Relaxed point defects in LiMg2GaTe4 (I-4)

Each is one defect in a periodic cell, named by the atoms that it adds and removes. Nearby atoms may have rearranged, and its site needn't be the most stable one. Unless it was free, the lattice is the bulk crystal's, which may come from another functional.

One Te vacancy (Ga6Li6Mg12Te23, charge +2), relaxed in r2SCAN+rVV10:
47
Lattice="3.1503 -9.4509 -6.3097 3.1503 9.4509 -6.3097 9.4509 -3.1503 6.3097" pbc="T T T"
Ga 6.265 -3.147 -9.535
Ga 5.838 3.544 -9.058
Mg 9.881 -0.504 -9.048
Te 4.703 -4.608 -7.983
Te 7.749 -1.729 -7.874
Te 4.715 1.593 -7.907
Mg 6.683 -5.973 -6.75
Li 9.386 -3.211 -6.257
Li 3.194 -3.117 -6.329
Mg 6.354 0.041 -6.252
Mg 12.565 -0.015 -6.275
Li 9.443 3.112 -6.293
Mg 6.29 6.306 -6.244
Te 4.614 -1.496 -4.761
Te 14.31 -4.697 -4.736
Te 10.864 -1.531 -4.738
Te 8.019 1.545 -4.691
Te 4.616 4.75 -4.703
Te 7.9 -4.818 -4.628
Ga 9.485 -6.349 -3.178
Mg 12.5 -3.19 -3.226
Mg 6.25 -3.076 -3.176
Ga 3.134 0.005 -3.211
Mg 6.349 3.145 -3.165
Ga 9.453 -0.002 -3.13
Mg 12.55 3.197 -3.141
Te 10.965 -11.082 -1.612
Te 7.914 -7.772 -1.597
Te 10.973 -4.871 -1.609
Te 4.673 -4.83 -1.577
Te 1.679 -1.494 -1.613
Te 7.924 -1.488 -1.604
Te 4.733 1.397 -1.642
Te 11.002 1.463 -1.593
Te 7.92 4.861 -1.594
Mg 9.459 -3.167 -0.034
Li 6.369 0.013 -0.009
Li 12.577 -0.017 0.025
Mg 9.49 3.188 -0.031
Te 4.933 -1.664 1.543
Te 7.797 1.654 1.542
Te 11.111 -7.87 1.566
Te 7.783 -4.7 1.556
Te 11.109 -1.635 1.576
Ga 6.356 -3.204 3.143
Mg 9.417 -0.02 3.076
Li 9.391 -3.242 6.12

One Te vacancy (Ga6Li6Mg12Te23, charge -2), relaxed in r2SCAN+rVV10:
47
Lattice="3.1503 -9.4509 -6.3097 3.1503 9.4509 -6.3097 9.4509 -3.1503 6.3097" pbc="T T T"
Ga 6.314 -3.109 -9.4
Ga 6.7 2.569 -9.449
Te 7.867 -1.42 -8.099
Te 4.903 -4.709 -7.78
Te 4.596 1.634 -7.78
Li 9.291 -3.094 -6.401
Mg 6.202 -0.029 -6.336
Li 3.476 -9.209 -6.165
Mg 6.096 -6.866 -6.104
Te 7.841 -4.901 -4.823
Te 10.877 -1.545 -4.756
Te 7.976 1.511 -4.775
Te 14.348 -4.674 -4.725
Te 4.61 -1.627 -4.712
Te 4.633 4.854 -4.721
Mg 5.889 -8.898 -3.695
Ga 9.374 -6.294 -3.195
Ga 3.215 -0.029 -3.153
Ga 9.44 0.003 -3.182
Mg 6.331 3.19 -3.24
Mg 6.272 -3.268 -3.122
Mg 12.582 -3.127 -3.136
Te 7.79 -7.797 -1.738
Te 4.769 1.486 -1.678
Te 10.951 -4.856 -1.633
Te 1.639 -1.467 -1.594
Te 7.936 -1.517 -1.633
Te 10.969 1.512 -1.633
Te 7.908 4.861 -1.606
Te 11.016 -11.096 -1.506
Te 4.653 -4.799 -1.519
Mg 9.389 -9.365 -0.029
Li 12.522 -6.43 -0.002
Li 6.349 -6.229 -0.017
Mg 9.481 -3.151 0.012
Mg 3.255 -3.058 0.045
Li 6.343 -0.008 0.001
Mg 9.49 3.229 -0.006
Li 12.529 0.04 0.072
Te 11.221 -8.153 1.627
Te 7.844 1.656 1.613
Te 7.846 -4.68 1.659
Te 11.105 -1.621 1.675
Te 4.814 -1.485 1.705
Mg 9.617 -6.411 3.088
Ga 6.329 -3.08 3.169
Mg 9.485 0.049 3.257

One Te vacancy (Ga6Li6Mg12Te23, charge +1, atomic moments summing to 0.5 μB), relaxed in r2SCAN+rVV10:
47
Lattice="3.1503 -9.4509 -6.3097 3.1503 9.4509 -6.3097 9.4509 -3.1503 6.3097" pbc="T T T"
Ga 6.272 -3.169 -9.572
Mg 9.846 -0.504 -9.02
Ga 5.385 3.997 -8.627
Te 4.686 -4.59 -8.007
Te 4.775 1.515 -7.984
Te 7.738 -1.785 -7.863
Mg 6.657 -5.947 -6.754
Li 3.196 3.021 -6.354
Li 9.412 -3.245 -6.263
Li 3.167 -3.066 -6.343
Mg 6.311 0.027 -6.275
Mg 12.561 0.051 -6.254
Li 9.468 3.157 -6.256
Te 14.304 -4.723 -4.768
Te 10.86 -1.53 -4.765
Te 4.629 -1.515 -4.722
Te 8.017 1.522 -4.72
Te 4.629 4.741 -4.746
Te 7.894 -4.807 -4.637
Ga 9.469 -6.357 -3.199
Mg 12.524 -3.162 -3.233
Ga 3.136 0.004 -3.205
Mg 6.358 3.147 -3.205
Mg 6.229 -3.111 -3.108
Ga 9.452 -0.009 -3.141
Te 10.955 -4.85 -1.659
Te 4.733 1.434 -1.652
Te 10.948 -11.068 -1.586
Te 7.888 -7.759 -1.613
Te 4.725 -4.871 -1.584
Te 1.706 -1.491 -1.594
Te 7.927 -1.483 -1.596
Te 11.047 1.422 -1.624
Te 7.941 4.827 -1.606
Mg 9.523 3.14 -0.066
Mg 3.23 -3.199 0.01
Mg 9.456 -3.179 -0.029
Li 6.337 0.005 -0.013
Te 11.179 -7.896 1.49
Te 7.795 1.642 1.525
Te 7.833 -4.709 1.62
Te 4.92 -1.661 1.582
Te 11.104 -1.633 1.581
Mg 9.531 -6.332 3.12
Mg 9.401 -0.033 3.082
Ga 6.376 -3.197 3.155
Li 9.403 -3.228 6.129

One Te vacancy (Ga6Li6Mg12Te23, charge -1, atomic moments summing to 0.4 μB), relaxed in r2SCAN+rVV10:
47
Lattice="3.1503 -9.4509 -6.3097 3.1503 9.4509 -6.3097 9.4509 -3.1503 6.3097" pbc="T T T"
Ga 6.331 -3.126 -9.428
Te 7.861 -1.483 -8.049
Te 4.75 1.658 -7.899
Te 4.849 -4.671 -7.82
Li 9.327 -3.109 -6.373
Mg 6.216 -0.023 -6.317
Li 3.159 3.151 -6.317
Li 3.315 -9.282 -6.202
Mg 6.167 -6.621 -6.159
Te 7.871 -4.86 -4.763
Te 14.33 -4.71 -4.708
Te 4.605 -1.604 -4.699
Te 10.878 -1.548 -4.734
Te 7.958 1.514 -4.736
Te 4.631 4.809 -4.716
Mg 5.989 -9.012 -3.497
Ga 3.567 -6.792 -3.323
Ga 9.417 -6.293 -3.173
Ga 3.179 -0.028 -3.151
Ga 9.434 0 -3.168
Mg 6.308 3.17 -3.181
Mg 6.264 -3.232 -3.101
Mg 12.597 -3.122 -3.129
Te 7.836 -7.778 -1.69
Te 10.996 -11.079 -1.555
Te 4.657 -4.864 -1.578
Te 10.964 -4.84 -1.614
Te 1.63 -1.461 -1.566
Te 7.927 -1.506 -1.613
Te 4.711 1.466 -1.618
Te 10.978 1.485 -1.617
Te 7.905 4.866 -1.595
Mg 9.402 -9.394 -0.001
Li 12.523 -6.394 0.013
Li 6.329 -6.242 0.013
Mg 9.463 -3.154 0.016
Mg 3.229 -3.135 0.004
Li 6.333 -0.015 0.011
Mg 9.491 3.214 -0.022
Te 11.215 -8.109 1.632
Te 11.139 -1.62 1.626
Te 7.823 1.663 1.594
Te 7.81 -4.66 1.661
Te 4.771 -1.512 1.654
Mg 9.571 -6.385 3.12
Ga 6.29 -3.079 3.165
Mg 9.484 0.039 3.185

One Li vacancy (Ga6Li5Mg12Te24, charge -1), relaxed in r2SCAN+rVV10:
47
Lattice="3.1503 -9.4509 -6.3097 3.1503 9.4509 -6.3097 9.4509 -3.1503 6.3097" pbc="T T T"
Ga 6.253 -3.132 -9.499
Te 4.772 -4.642 -7.913
Te 7.824 -1.683 -7.922
Te 4.78 1.675 -7.926
Mg 6.25 -6.359 -6.287
Li 9.444 -3.163 -6.317
Mg 6.294 -0.01 -6.321
Li 3.157 3.14 -6.311
Te 4.487 -7.893 -4.813
Te 14.403 -4.705 -4.807
Te 7.96 -4.806 -4.717
Te 4.613 -1.537 -4.708
Te 10.938 -1.527 -4.721
Te 7.98 1.52 -4.714
Te 4.63 4.78 -4.715
Mg 6.227 -9.414 -3.229
Ga 3.189 -6.316 -3.197
Ga 9.457 -6.314 -3.156
Mg 6.303 -3.157 -3.163
Mg 12.673 -3.186 -3.227
Ga 9.479 0.007 -3.156
Mg 6.3 3.159 -3.159
Ga 3.122 -0.042 -3.113
Te 7.919 -7.804 -1.625
Te 4.674 -4.816 -1.598
Te 10.999 -4.816 -1.628
Te 7.941 -1.481 -1.606
Te 4.685 1.477 -1.604
Te 10.985 1.492 -1.589
Te 7.934 4.813 -1.595
Te 11.051 -11.249 -1.486
Te 1.556 -1.345 -1.491
Mg 9.496 -9.479 -0.038
Li 6.319 -6.296 -0.003
Li 12.588 -6.326 -0.004
Mg 9.467 -3.161 0.008
Mg 3.115 -3.106 -0.037
Li 6.309 0.006 0.003
Mg 9.494 3.188 0.053
Te 11.096 -7.905 1.63
Te 7.774 -4.665 1.619
Te 4.821 -1.617 1.604
Te 11.13 -1.629 1.615
Te 7.81 1.61 1.624
Mg 9.492 -6.227 3.222
Ga 6.324 -3.095 3.199
Mg 9.415 -0.075 3.226

One Mg vacancy (Ga6Li6Mg11Te24, charge -2), relaxed in r2SCAN+rVV10:
47
Lattice="3.1503 -9.4509 -6.3097 3.1503 9.4509 -6.3097 9.4509 -3.1503 6.3097" pbc="T T T"
Li 6.299 -0.001 -12.598
Ga 6.416 -3.115 -9.41
Mg 9.327 -0.062 -9.381
Ga 6.216 3.121 -9.406
Te 4.782 -4.622 -7.92
Te 7.675 -1.582 -7.78
Te 4.966 1.575 -7.788
Li 9.431 -3.082 -6.383
Li 3.21 3.056 -6.379
Mg 6.3 -6.303 -6.315
Mg 12.574 0.018 -6.297
Li 9.36 3.106 -6.265
Mg 6.305 6.256 -6.316
Li 3.233 -3.088 -6.243
Te 4.73 -1.337 -4.841
Te 7.89 1.346 -4.843
Te 4.618 -7.803 -4.699
Te 14.287 -4.787 -4.68
Te 7.975 -4.741 -4.725
Te 10.965 -1.541 -4.668
Te 4.629 4.733 -4.716
Mg 6.223 -3.037 -3.26
Mg 6.372 3.029 -3.269
Ga 9.435 -6.269 -3.155
Ga 3.204 -0.082 -3.212
Ga 9.417 0.081 -3.22
Ga 9.431 6.294 -3.156
Mg 12.718 -3.065 -3.066
Mg 12.602 3.146 -3.146
Te 4.702 -4.787 -1.658
Te 10.966 -11.117 -1.602
Te 7.898 -7.766 -1.613
Te 11.001 -4.822 -1.602
Te 1.628 -1.482 -1.589
Te 7.934 -1.476 -1.624
Te 4.67 1.478 -1.615
Te 10.994 1.466 -1.585
Te 7.907 4.783 -1.629
Mg 9.449 -3.145 -0.02
Li 6.286 -0.019 -0.021
Mg 9.476 3.163 0.007
Te 11.127 -7.901 1.584
Te 7.76 -4.681 1.592
Te 4.783 -1.615 1.628
Te 11.112 -1.636 1.611
Te 7.759 1.632 1.592
Mg 9.465 0.011 3.147

One Mg vacancy (Ga6Li6Mg11Te24, charge -1, atomic moments summing to 0.6 μB), relaxed in r2SCAN+rVV10:
47
Lattice="3.1503 -9.4509 -6.3097 3.1503 9.4509 -6.3097 9.4509 -3.1503 6.3097" pbc="T T T"
Ga 6.343 -3.118 -9.466
Mg 9.364 -0.003 -9.421
Ga 6.28 3.124 -9.449
Te 4.78 -4.613 -7.926
Te 7.61 -1.511 -7.855
Te 5.036 1.5 -7.842
Li 3.232 3.025 -6.36
Mg 6.322 -6.266 -6.319
Li 9.397 -3.037 -6.343
Li 9.325 3.073 -6.28
Mg 6.301 6.28 -6.323
Li 3.263 -3.072 -6.248
Te 4.791 -1.31 -4.8
Te 7.839 1.305 -4.79
Te 4.639 -7.795 -4.746
Te 14.269 -4.782 -4.738
Te 7.987 -4.731 -4.706
Te 10.971 -1.525 -4.668
Te 4.627 4.75 -4.723
Mg 6.259 -3.056 -3.213
Ga 3.215 -0.037 -3.195
Ga 9.413 0.033 -3.177
Mg 6.339 3.055 -3.236
Mg 12.597 3.146 -3.156
Ga 9.448 -6.271 -3.142
Mg 12.691 -3.116 -3.102
Ga 9.421 6.294 -3.15
Te 10.967 -11.127 -1.604
Te 7.905 -7.761 -1.595
Te 4.696 -4.796 -1.643
Te 11.009 -4.825 -1.582
Te 1.642 -1.479 -1.623
Te 7.937 -1.49 -1.574
Te 11.001 1.449 -1.589
Te 4.675 1.489 -1.592
Te 7.867 4.812 -1.618
Mg 9.45 -9.429 0.01
Mg 9.438 -3.182 0.015
Li 0.016 -0.002 -0.011
Li 6.277 -0.019 0.001
Mg 9.439 3.144 -0.012
Te 11.154 -7.898 1.596
Te 7.717 -4.715 1.598
Te 4.776 -1.616 1.635
Te 11.118 -1.643 1.605
Te 7.753 1.625 1.605
Mg 9.459 0.003 3.148

One Ga vacancy (Ga5Li6Mg12Te24, charge -3), relaxed in r2SCAN+rVV10:
47
Lattice="3.1503 -9.4509 -6.3097 3.1503 9.4509 -6.3097 9.4509 -3.1503 6.3097" pbc="T T T"
Ga 6.307 -3.152 -9.461
Te 4.8 -4.627 -7.871
Te 7.822 -1.664 -7.905
Te 4.81 1.713 -7.935
Mg 6.151 0.023 -6.378
Li 3.177 3.046 -6.357
Li 3.263 -9.429 -6.256
Li 9.451 -3.146 -6.317
Mg 6.258 -6.439 -6.246
Te 7.986 1.497 -4.78
Te 4.619 4.811 -4.766
Te 4.576 -7.779 -4.689
Te 7.96 -4.771 -4.734
Te 14.259 -4.77 -4.7
Te 4.641 -1.577 -4.68
Te 10.941 -1.51 -4.735
Mg 6.183 -9.371 -3.274
Mg 6.31 3.153 -3.27
Ga 9.458 0.008 -3.181
Ga 9.407 -6.284 -3.15
Mg 12.675 -3.039 -3.067
Ga 3.162 -0.049 -3.149
Mg 6.225 -3.261 -3.027
Te 4.719 1.497 -1.657
Te 7.875 -7.778 -1.64
Te 4.632 -4.889 -1.627
Te 10.977 -4.795 -1.647
Te 1.636 -1.504 -1.59
Te 7.938 -1.481 -1.613
Te 10.985 1.485 -1.611
Te 7.917 4.799 -1.625
Te 10.951 -11.12 -1.511
Mg 3.299 -3.194 -0.079
Li 12.488 -6.33 0.046
Li 6.284 -6.186 -0.048
Mg 9.461 -3.157 0.004
Li 6.293 -0.013 -0.006
Mg 9.461 3.138 0.005
Mg 9.474 -9.277 0.067
Te 11.161 -7.96 1.633
Te 7.799 -4.659 1.649
Te 4.817 -1.603 1.646
Te 7.781 1.61 1.627
Te 11.1 -1.622 1.655
Mg 9.56 -6.369 3.05
Ga 6.323 -3.11 3.175
Mg 9.441 -0.009 3.246

One Ga vacancy (Ga5Li6Mg12Te24, charge -2, atomic moments summing to 0.6 μB), relaxed in r2SCAN+rVV10:
47
Lattice="3.1503 -9.4509 -6.3097 3.1503 9.4509 -6.3097 9.4509 -3.1503 6.3097" pbc="T T T"
Ga 6.325 -3.158 -9.482
Te 4.88 1.689 -8.027
Te 4.804 -4.622 -7.898
Te 7.812 -1.672 -7.898
Mg 6.16 0.023 -6.366
Li 3.231 3.025 -6.386
Li 9.451 -3.155 -6.318
Li 3.16 9.428 -6.287
Mg 6.252 -6.363 -6.244
Te 7.971 1.509 -4.77
Te 4.635 4.794 -4.774
Te 4.522 -7.808 -4.73
Te 7.961 -4.764 -4.707
Te 14.248 -4.795 -4.699
Te 4.64 -1.55 -4.668
Te 10.936 -1.529 -4.725
Mg 6.178 -9.353 -3.185
Ga 9.452 0.008 -3.19
Mg 6.296 3.145 -3.232
Ga 9.42 -6.284 -3.139
Mg 12.662 -3.08 -3.071
Ga 3.156 -0.027 -3.137
Mg 6.242 -3.22 -3.033
Te 4.57 -4.865 -1.718
Te 7.878 -7.745 -1.588
Te 10.978 -4.813 -1.608
Te 1.65 -1.495 -1.564
Te 7.94 -1.467 -1.601
Te 4.689 1.499 -1.611
Te 10.999 1.454 -1.609
Te 7.919 4.797 -1.619
Te 10.959 -11.111 -1.545
Li 6.228 -6.15 -0.051
Li 12.577 -6.304 0.015
Mg 3.314 -3.191 -0.046
Mg 9.455 -3.151 0.013
Li 6.291 -0.011 0.002
Mg 9.458 3.119 -0.005
Mg 9.472 -9.34 0.062
Te 11.212 -7.947 1.595
Te 7.8 -4.677 1.649
Te 11.124 -1.62 1.632
Te 7.768 1.613 1.625
Te 4.805 -1.578 1.667
Mg 9.567 -6.378 3.116
Ga 6.314 -3.119 3.176
Mg 9.453 -0.003 3.205

One interstitial Te atom (Ga6Li6Mg12Te25, charge -2), relaxed in r2SCAN+rVV10:
49
Lattice="3.1503 -9.4509 -6.3097 3.1503 9.4509 -6.3097 9.4509 -3.1503 6.3097" pbc="T T T"
Ga 6.304 -3.192 -9.499
Ga 6.254 3.103 -9.5
Te 7.808 -1.658 -7.957
Te 4.627 1.69 -7.979
Te 4.838 -4.65 -7.886
Mg 6.317 -6.464 -6.365
Li 9.406 -3.212 -6.379
Mg 6.181 -0.01 -6.389
Li 9.373 3.277 -6.15
Mg 6.345 6.16 -6.184
Te 10.914 -1.562 -4.862
Te 14.22 -4.877 -4.752
Te 7.851 -4.783 -4.805
Te 4.582 -1.632 -4.82
Te 7.821 1.55 -4.809
Te 4.586 -7.916 -4.727
Te 4.603 4.642 -4.672
Te 10.711 -7.451 -4.205
Mg 6.161 -3.259 -3.366
Ga 9.418 0.024 -3.332
Mg 12.504 -3.213 -3.232
Mg 6.341 -9.418 -3.137
Ga 9.455 6.265 -3.12
Mg 6.229 3.014 -3.045
Ga 9.182 -5.99 -2.88
Ga 3.451 -0.259 -2.859
Te 11.086 1.774 -2.213
Te 7.82 -1.615 -1.984
Te 11.002 -11.145 -1.603
Te 4.651 -4.879 -1.643
Te 7.942 4.721 -1.587
Te 1.685 -1.702 -1.517
Te 7.744 -7.692 -1.421
Te 10.837 -4.534 -1.402
Te 4.954 1.257 -1.277
Li 12.551 -6.255 -0.227
Mg 9.437 -9.437 -0.084
Li 12.299 0.095 -0.084
Li 12.598 6.17 -0.053
Mg 9.422 2.885 -0.011
Mg 9.562 -2.583 0.13
Li 6.842 -0.075 0.254
Te 9.624 0.167 0.405
Te 11.254 -7.97 1.408
Te 7.838 -4.39 1.431
Te 4.871 -1.617 1.628
Te 11.527 -1.819 2.108
Mg 9.66 -6.082 2.724
Mg 9.486 0.028 3.125

One interstitial Te atom (Ga6Li6Mg12Te25, charge -1, atomic moments summing to 0.6 μB), loosely relaxed in r2SCAN+rVV10:
49
Lattice="3.1503 -9.4509 -6.3097 3.1503 9.4509 -6.3097 9.4509 -3.1503 6.3097" pbc="T T T"
Ga 6.289 -3.201 -9.495
Ga 6.244 3.122 -9.505
Te 7.813 -1.689 -7.964
Te 4.662 1.652 -7.993
Te 4.801 -4.647 -7.886
Li 9.434 -3.204 -6.395
Mg 6.236 -0.013 -6.394
Mg 6.299 -6.397 -6.332
Li 9.395 3.256 -6.229
Mg 6.302 6.154 -6.178
Te 10.908 -1.544 -4.854
Te 14.243 -4.874 -4.758
Te 7.831 -4.69 -4.792
Te 4.59 -1.573 -4.795
Te 7.863 1.57 -4.825
Te 4.582 -7.879 -4.731
Te 4.571 4.613 -4.667
Te 10.729 -7.498 -4.332
Ga 9.445 0.058 -3.352
Mg 6.136 -3.21 -3.287
Mg 12.519 -3.21 -3.256
Mg 6.307 -9.423 -3.153
Mg 6.281 3.057 -3.07
Ga 9.432 6.26 -3.122
Ga 9.182 -6.01 -2.999
Ga 3.536 -0.204 -2.804
Te 11.092 1.751 -2.138
Te 7.818 -1.503 -1.948
Te 10.962 -11.171 -1.568
Te 4.626 -4.867 -1.629
Te 7.968 4.712 -1.563
Te 7.78 -7.693 -1.506
Te 10.845 -4.606 -1.49
Te 1.716 -1.625 -1.519
Te 4.965 1.347 -1.27
Li 12.545 -6.246 -0.168
Li 12.416 0.062 -0.153
Mg 9.423 -9.413 -0.078
Mg 9.483 -2.725 0.029
Mg 9.489 2.881 -0.004
Li 12.612 6.196 -0.034
Li 6.751 -0.113 0.286
Te 9.758 0.017 0.524
Te 11.211 -7.942 1.444
Te 7.794 -4.438 1.44
Te 4.834 -1.638 1.63
Te 11.408 -1.941 2.07
Mg 9.64 -6.047 2.782
Mg 9.407 0.006 3.229

One interstitial Mg atom (Ga6Li6Mg13Te24, charge +1, atomic moments summing to 0.6 μB), relaxed in r2SCAN+rVV10:
49
Lattice="3.1503 -9.4509 -6.3097 3.1503 9.4509 -6.3097 9.4509 -3.1503 6.3097" pbc="T T T"
Ga 6.433 -3.164 -9.447
Te 4.77 -4.676 -7.945
Te 7.842 -1.647 -7.9
Te 4.854 1.779 -7.837
Li 9.45 -3.137 -6.329
Mg 6.331 0.027 -6.278
Mg 12.552 0.001 -6.327
Li 9.399 3.135 -6.305
Li 3.144 3.176 -6.296
Mg 6.268 -6.385 -6.221
Li 3.198 -3.114 -6.199
Te 7.862 -4.68 -4.831
Te 4.541 -7.881 -4.711
Te 14.225 -4.787 -4.654
Te 4.674 -1.499 -4.676
Te 10.91 -1.536 -4.72
Te 7.976 1.544 -4.666
Te 4.649 4.772 -4.738
Mg 6.291 -9.464 -3.196
Ga 9.259 -6.263 -3.153
Ga 3.181 -6.248 -3.159
Mg 6.324 -3.124 -3.164
Ga 9.472 0.01 -3.165
Ga 9.428 6.276 -3.183
Mg 12.472 -6.307 -3.129
Mg 12.634 -2.908 -3.067
Ga 3.179 -0.025 -3.125
Mg 6.279 3.136 -3.138
Te 11.075 1.457 -1.668
Te 10.924 -11.17 -1.584
Te 4.719 -4.8 -1.62
Te 1.619 -1.496 -1.606
Te 7.972 -1.484 -1.615
Te 4.661 1.489 -1.566
Te 7.897 4.832 -1.606
Te 7.789 -7.848 -1.547
Te 11.071 -4.659 -1.505
Mg 9.476 3.092 -0.187
Li 6.299 -0.06 -0.083
Mg 3.186 -3.146 -0.029
Mg 9.414 -3.079 0.1
Te 11.139 -7.944 1.547
Te 7.883 1.517 1.533
Te 7.753 -4.697 1.575
Te 4.843 -1.616 1.578
Te 11.207 -1.646 1.602
Mg 9.494 -6.291 3.08
Mg 9.45 -0.217 3.122
Li 9.43 -3.175 6.249

Te in place of one Li atom (Ga6Li5Mg12Te25, charge +1), loosely relaxed in r2SCAN+rVV10:
48
Lattice="3.1503 -9.4509 -6.3097 3.1503 9.4509 -6.3097 9.4509 -3.1503 6.3097" pbc="T T T"
Ga 6.251 -3.194 -9.356
Mg 9.454 -0.164 -9.32
Ga 6.169 3.187 -9.338
Te 4.704 -4.668 -7.846
Te 7.833 -1.779 -7.794
Te 4.741 1.625 -7.843
Li 9.364 3.154 -6.363
Mg 6.299 -6.317 -6.338
Mg 6.376 0.012 -6.287
Li 3.165 3.139 -6.27
Li 9.497 -3.197 -6.235
Mg 12.482 0.042 -6.206
Mg 6.16 6.233 -6.172
Te 4.666 -1.552 -4.775
Te 7.964 -4.789 -4.708
Te 8.017 1.525 -4.661
Te 14.447 -4.758 -4.647
Te 10.941 -1.581 -4.633
Te 4.583 4.686 -4.574
Te 4.786 -7.691 -4.425
Ga 3.258 0.025 -3.266
Ga 9.301 6.204 -3.272
Ga 9.442 -6.326 -3.185
Mg 6.293 -3.167 -3.166
Mg 12.432 3.062 -3.226
Mg 12.656 -3.254 -3.144
Ga 9.457 -0.031 -3.107
Mg 6.33 3.093 -3.075
Te 10.682 -10.805 -1.957
Te 1.703 -1.597 -1.796
Te 7.882 -7.774 -1.606
Te 10.97 -4.888 -1.609
Te 4.575 -4.748 -1.569
Te 7.905 -1.505 -1.59
Te 4.672 1.408 -1.56
Te 7.954 4.81 -1.555
Te 10.973 1.442 -1.535
Te 0.423 0.72 -0.646
Mg 9.455 -3.189 -0.054
Li 12.569 -6.313 0.015
Li 6.332 -0.033 0.017
Mg 9.579 3.24 0.073
Te 7.726 -4.682 1.539
Te 4.736 -1.615 1.541
Te 7.781 1.696 1.504
Te 11.105 -7.935 1.608
Te 11.121 -1.674 1.561
Mg 9.535 0.1 3.002

Te in place of one Li atom (Ga6Li5Mg12Te25, charge -1), loosely relaxed in r2SCAN+rVV10:
48
Lattice="3.1503 -9.4509 -6.3097 3.1503 9.4509 -6.3097 9.4509 -3.1503 6.3097" pbc="T T T"
Ga 6.134 -3.202 -9.462
Mg 9.37 -0.036 -9.535
Ga 5.922 3.445 -9.092
Te 7.746 -1.714 -7.97
Te 4.751 -4.789 -7.859
Te 4.538 1.647 -7.805
Mg 6.335 -6.59 -6.393
Li 9.416 -3.183 -6.398
Mg 12.687 -0.172 -6.35
Mg 6.263 -0.011 -6.387
Te 4.766 -8.86 -5.735
Te 8.004 1.509 -4.865
Te 8.032 -4.895 -4.798
Te 14.271 -4.779 -4.767
Te 4.642 -1.629 -4.819
Te 10.888 -1.581 -4.766
Te 4.54 4.854 -4.761
Te 4.958 -6.956 -3.7
Mg 6.334 3.196 -3.377
Ga 3.194 -0.059 -3.287
Mg 12.396 3.158 -3.269
Ga 9.472 -6.412 -3.186
Mg 6.23 -3.329 -3.216
Mg 12.559 -3.225 -3.229
Ga 9.396 -0.04 -3.243
Te 1.548 -1.488 -1.827
Te 4.816 1.442 -1.845
Te 7.885 -1.569 -1.72
Te 10.864 1.473 -1.657
Te 7.884 4.782 -1.681
Te 8.022 -7.907 -1.581
Te 10.98 -4.904 -1.631
Te 11.069 -11.394 -1.49
Te 4.443 -4.511 -1.323
Li 6.251 -6.298 -0.236
Mg 9.442 -3.189 -0.077
Li 6.322 -0.019 -0.106
Li 12.565 -6.422 -0.019
Li 12.448 0.076 0.03
Mg 9.39 3.159 0.018
Mg 2.941 -2.747 0.192
Te 7.673 -4.674 1.465
Te 10.98 -7.912 1.615
Te 11.081 -1.662 1.557
Te 7.824 1.507 1.6
Te 4.913 -1.54 1.669
Ga 6.325 -3.151 3.156
Mg 9.393 -0.174 3.242

Te in place of one Mg atom (Ga6Li6Mg11Te25, charge +4), loosely relaxed in r2SCAN+rVV10:
48
Lattice="3.1503 -9.4509 -6.3097 3.1503 9.4509 -6.3097 9.4509 -3.1503 6.3097" pbc="T T T"
Ga 6.133 -3.167 -9.547
Te 7.96 -1.671 -8.076
Te 4.827 1.582 -8.005
Te 4.736 -4.497 -7.832
Te 6.281 -0.201 -6.374
Mg 12.702 -0.218 -6.381
Li 9.534 3.005 -6.369
Mg 6.345 -6.092 -6.242
Li 9.44 -3.234 -6.237
Te 4.752 -7.84 -4.789
Te 14.295 -4.761 -4.849
Te 4.561 4.871 -4.768
Te 10.978 -1.633 -4.711
Te 7.997 1.408 -4.744
Te 7.92 -4.638 -4.535
Te 4.048 -1.699 -4.034
Mg 12.497 3.011 -3.385
Mg 6.528 -9.265 -3.233
Ga 3.343 -6.33 -3.233
Mg 12.524 -3.388 -3.218
Mg 6.244 3.273 -3.241
Ga 9.449 -6.217 -3.076
Ga 9.504 -0.244 -3.099
Ga 3.083 0.638 -3.122
Mg 6.279 -3.234 -2.823
Te 1.974 -1.675 -2.089
Te 10.895 1.482 -1.708
Te 7.883 4.866 -1.681
Te 8.078 -7.82 -1.514
Te 10.98 -4.818 -1.47
Te 7.88 -1.422 -1.477
Te 4.748 1.691 -1.515
Te 4.646 -5.001 -1.436
Li 12.601 0.067 -0.083
Mg 9.367 3.157 -0.068
Mg 3.213 -3.146 0.047
Li 0.082 0.02 0
Li 12.492 -6.338 0.113
Mg 9.419 -3.149 0.06
Li 6.279 0.086 0.058
Te 7.694 -4.729 1.527
Te 11.001 -1.366 1.525
Te 11.125 -8.146 1.618
Te 4.859 -1.61 1.59
Te 7.695 1.754 1.606
Ga 6.327 -3.164 3.113
Mg 9.343 0.194 3.19
Te 7.969 -1.791 4.612

Te in place of one Mg atom (Ga6Li6Mg11Te25, charge +3, atomic moments summing to 0.6 μB), loosely relaxed in r2SCAN+rVV10:
48
Lattice="3.1503 -9.4509 -6.3097 3.1503 9.4509 -6.3097 9.4509 -3.1503 6.3097" pbc="T T T"
Ga 6.168 -3.207 -9.539
Te 7.941 -1.776 -8.025
Te 4.674 1.669 -8.013
Te 4.725 -4.557 -7.864
Mg 12.677 -0.164 -6.361
Li 9.483 3.036 -6.373
Te 6.294 -0.101 -6.329
Mg 6.258 -6.166 -6.206
Li 9.46 -3.248 -6.215
Te 4.641 -7.898 -4.766
Te 14.334 -4.759 -4.813
Te 10.941 -1.579 -4.707
Te 4.619 4.832 -4.748
Te 7.917 -4.694 -4.585
Te 8.03 1.516 -4.603
Te 4.338 -1.483 -4.362
Mg 6.417 -9.331 -3.199
Ga 3.238 -6.329 -3.235
Mg 12.527 -3.343 -3.247
Ga 9.422 -6.255 -3.097
Ga 9.516 -0.159 -3.061
Ga 3.049 0.525 -3.092
Mg 6.235 3.266 -3.124
Mg 6.29 -3.166 -2.957
Te 1.963 -1.656 -2.032
Te 10.977 1.51 -1.672
Te 11.094 -11.256 -1.619
Te 7.928 4.848 -1.615
Te 8.015 -7.832 -1.54
Te 4.669 -4.958 -1.547
Te 10.965 -4.822 -1.527
Te 7.895 -1.431 -1.492
Te 4.689 1.647 -1.482
Li 0.221 -0.184 -0.171
Mg 3.235 -3.158 0.012
Mg 9.424 -3.163 0.043
Li 12.583 0.076 -0.003
Mg 9.427 3.138 -0.015
Li 12.566 -6.275 0.052
Li 6.26 0.05 0.057
Te 7.688 -4.715 1.532
Te 11.141 -8.05 1.554
Te 4.838 -1.619 1.623
Te 10.992 -1.411 1.555
Te 7.699 1.715 1.602
Mg 9.402 -6.361 2.951
Ga 6.328 -3.157 3.143
Mg 9.312 0.13 3.204
